Relaxed crystal structures

ZrSn2F8 (C2/m), relaxed in r2SCAN+rVV10:
{"group": "C2/m", "cell": {"a": 9.396, "b": 7.464, "c": 5.444, "beta": 105.57}, "sites": [["Zr", "2a", 0, 0, 0], ["Sn", "4i", 0.3627, 0, 0.6983], ["F", "4i", 0.1258, 0, 0.7522], ["F", "4i", 0.392, 0, 0.0919], ["F", "8j", 0.1265, 0.1933, 0.2101]]}

SnF2 (Pbcn), relaxed in r2SCAN+rVV10:
{"group": "Pbcn", "cell": {"a": 7.295, "b": 5.081, "c": 5.319}, "sites": [["Sn", "4c", 0, 0.2393, 0.25], ["F", "8d", 0.1535, 0.0757, 0.5898]]}

CaSn2F6 (Fmm2), relaxed in r2SCAN+rVV10:
{"group": "Fmm2", "cell": {"a": 18.785, "b": 5.431, "c": 5.548}, "sites": [["Ca", "4a", 0, 0, 0], ["Sn", "8d", 0.1542, 0, 0.5994], ["F", "16e", 0.0704, 0.2617, 0.233], ["F", "8d", 0.1809, 0, 0.9628]]}

CaSn2F6 (P1), relaxed in r2SCAN+rVV10:
{"group": "P1", "cell": {"a": 5.377, "b": 9.568, "c": 5.474, "alpha": 94.27, "beta": 89.89, "gamma": 74.79}, "sites": [["Ca", "1a", 0, 0.5, 0], ["Ca", "1a", 0.5007, 0.4977, 0.5015], ["Sn", "1a", 0.1743, 0.1863, 0.388], ["Sn", "1a", 0.8101, 0.8083, 0.4621], ["Sn", "1a", 0.3299, 0.8279, 0.964], ["Sn", "1a", 0.6494, 0.1766, 0.8844], ["F", "1a", 0.6356, 0.6464, 0.2292], ["F", "1a", 0.3711, 0.349, 0.1877], ["F", "1a", 0.256, 0.352, 0.6796], ["F", "1a", 0.7482, 0.6404, 0.7119], ["F", "1a", 0.8919, 0.3746, 0.3195], ["F", "1a", 0.1156, 0.6279, 0.3485], ["F", "1a", 0.2756, 0.6241, 0.8525], ["F", "1a", 0.7181, 0.3767, 0.8294], ["F", "1a", 0.0423, 0.1445, -0.0045], ["F", "1a", 0.9433, 0.8555, 0.0877], ["F", "1a", 0.1755, 0.8624, 0.6094], ["F", "1a", 0.8011, 0.1511, 0.5085]]}

CaSn2F6 (Cmc21), relaxed in r2SCAN+rVV10:
{"group": "Cmc2_1", "cell": {"a": 19.413, "b": 5.328, "c": 5.415}, "sites": [["Ca", "4a", 0, 0.2564, 0], ["Sn", "8b", 0.1547, 0.2641, 0.4176], ["F", "8b", 0.0657, 0.0664, 0.3252], ["F", "8b", 0.0706, 0.5436, 0.2095], ["F", "8b", 0.1775, 0.1204, 0.0481]]}

SrSn2F6 (Cmcm), relaxed in r2SCAN+rVV10:
{"group": "Cmcm", "cell": {"a": 19.436, "b": 5.488, "c": 5.905}, "sites": [["Sr", "4c", 0, 0.2279, 0.25], ["Sn", "8g", 0.1608, 0.7757, 0.25], ["F", "8e", 0.0773, 0, 0], ["F", "8e", 0.3151, 0, 0], ["F", "8g", 0.0699, 0.5856, 0.25]]}

CdSnF4 (Aem2), relaxed in r2SCAN+rVV10:
{"group": "Aem2", "cell": {"a": 12.052, "b": 5.379, "c": 5.436}, "sites": [["Cd", "4c", 0.1105, 0.25, 0.25], ["Sn", "4c", 0.3505, 0.25, 0.8368], ["F", "4a", 0, 0, 0.0029], ["F", "8d", 0.2204, 0.01, 0.9823], ["F", "4c", 0.3952, 0.25, 0.2085]]}

CdSnF4 (Aem2), relaxed in r2SCAN:
{"group": "Aem2", "cell": {"a": 12.228, "b": 5.414, "c": 5.485}, "sites": [["Cd", "4c", 0.1091, 0.25, 0.25], ["Sn", "4c", 0.3463, 0.25, 0.8416], ["F", "4a", 0, 0, 0.0039], ["F", "8d", 0.2174, 0.0113, 0.9801], ["F", "4c", 0.3908, 0.25, 0.2069]]}

MnSn2F6 (Fmm2), relaxed in r2SCAN+rVV10:
{"group": "Fmm2", "cell": {"a": 18.636, "b": 5.249, "c": 5.33}, "sites": [["Mn", "4a", 0, 0, 0], ["Sn", "8d", 0.1524, 0, 0.5825], ["F", "16e", 0.0672, 0.2569, 0.2358], ["F", "8d", 0.1811, 0, 0.9657]]}

MnSn2F6 (Ccc2), relaxed in r2SCAN:
{"group": "Ccc2", "cell": {"a": 5.288, "b": 19.565, "c": 5.338}, "sites": [["Mn", "4c", 0.25, 0.25, 0], ["Sn", "8d", 0.2362, 0.1004, 0.4698], ["F", "8d", 0.0526, 0.3027, 0.2829], ["F", "8d", -0.0428, 0.1698, 0.3212], ["F", "8d", 0.1346, 0.061, 0.1049]]}

MnSn2F6 (P1), relaxed in r2SCAN:
{"group": "P1", "cell": {"a": 5.067, "b": 10.088, "c": 5.508, "alpha": 79.69, "beta": 90.2, "gamma": 91.62}, "sites": [["Mn", "1a", 0.008, 0, 0], ["Mn", "1a", 0.5062, 0.0001, 0.4975], ["Sn", "1a", 0.9911, 0.6865, 0.7447], ["Sn", "1a", 0.0117, 0.2963, 0.4208], ["Sn", "1a", 0.5055, 0.6787, 0.247], ["Sn", "1a", 0.501, 0.318, 0.9098], ["F", "1a", 0.8394, 0.0814, 0.279], ["F", "1a", 0.3284, 0.9202, 0.2119], ["F", "1a", 0.6923, 0.0734, 0.7757], ["F", "1a", 0.176, 0.9174, 0.7111], ["F", "1a", 0.6859, 0.8008, 0.5493], ["F", "1a", 0.3396, 0.19, 0.3366], ["F", "1a", 0.8165, 0.799, 1.0494], ["F", "1a", 0.1867, 0.1892, 0.8256], ["F", "1a", 0.8281, 0.5781, 0.436], ["F", "1a", 0.182, 0.4087, 1.0659], ["F", "1a", 0.6567, 0.5756, 0.9356], ["F", "1a", 0.33, 0.4166, 0.5657]]}

CdSn2F6 (P1), relaxed in r2SCAN:
{"group": "P1", "cell": {"a": 5.41, "b": 9.88, "c": 5.453, "alpha": 78.46, "beta": 90.05, "gamma": 98.67}, "sites": [["Cd", "1a", 0.008, 0, 0], ["Cd", "1a", 0.508, 0.0009, 0.5037], ["Sn", "1a", -0.0176, 0.7053, 0.5306], ["Sn", "1a", 1.0347, 0.2948, 0.317], ["Sn", "1a", 0.4575, 0.6804, 0.0468], ["Sn", "1a", 0.5626, 0.3222, 0.8057], ["F", "1a", 0.7905, 0.8705, 0.3766], ["F", "1a", 0.2234, 0.1283, 0.2815], ["F", "1a", 0.6441, 0.8779, 0.8794], ["F", "1a", 0.3691, 0.124, 0.7882], ["F", "1a", 0.2613, 0.8617, 0.265], ["F", "1a", 0.7546, 0.1375, 0.1643], ["F", "1a", 0.1577, 0.8658, 0.7443], ["F", "1a", 0.8586, 0.1331, 0.6475], ["F", "1a", 0.8221, 0.6556, 0.1589], ["F", "1a", 0.2039, 0.3505, 0.9135], ["F", "1a", 0.5683, 0.6395, 0.6992], ["F", "1a", 0.4444, 0.3596, 0.4332]]}

PbSnF4 (Aem2), relaxed in r2SCAN+rVV10:
{"group": "Aem2", "cell": {"a": 10.595, "b": 6.01, "c": 6.036}, "sites": [["Pb", "4c", 0.1278, 0.25, 0.275], ["Sn", "4c", 0.3763, 0.25, 0.7108], ["F", "4a", 0, 0, -0.0202], ["F", "4c", 0.1781, 0.25, 0.6901], ["F", "8d", 0.3119, 0.0005, -0.0501]]}

CdSnF4 (Pc), relaxed in r2SCAN+rVV10:
{"group": "Pc", "cell": {"a": 11.917, "b": 5.356, "c": 5.392, "beta": 93.43}, "sites": [["Cd", "2a", 0.111, 0.253, 0.015], ["Cd", "2a", 0.887, 0.748, 0.987], ["Sn", "2a", 0.3585, 0.2676, 0.4734], ["Sn", "2a", 0.6408, 0.7339, 0.3873], ["F", "2a", 0.2086, 0.0829, 0.3733], ["F", "2a", 0.7931, 0.9091, 0.3256], ["F", "2a", 0.2249, 0.5509, 0.2431], ["F", "2a", 0.7704, 0.4447, 0.1876], ["F", "2a", 0.3903, 0.1148, 0.1087], ["F", "2a", 0.6157, 0.8796, 0.0023], ["F", "2a", -0.0003, 0.0005, 0.228], ["F", "2a", -0.0021, 0.5001, 0.2605]]}

CdSnF4 (Aem2), relaxed in r2SCAN+rVV10:
{"group": "Aem2", "cell": {"a": 9.969, "b": 6.656, "c": 5.199}, "sites": [["Cd", "4c", 0.0991, 0.25, 0.37], ["Sn", "4c", 0.3556, 0.25, 0.8167], ["F", "4a", 0, 0, 0.1346], ["F", "4c", 0.1566, 0.25, 0.9059], ["F", "8d", 0.288, -0.0663, 0.0023]]}
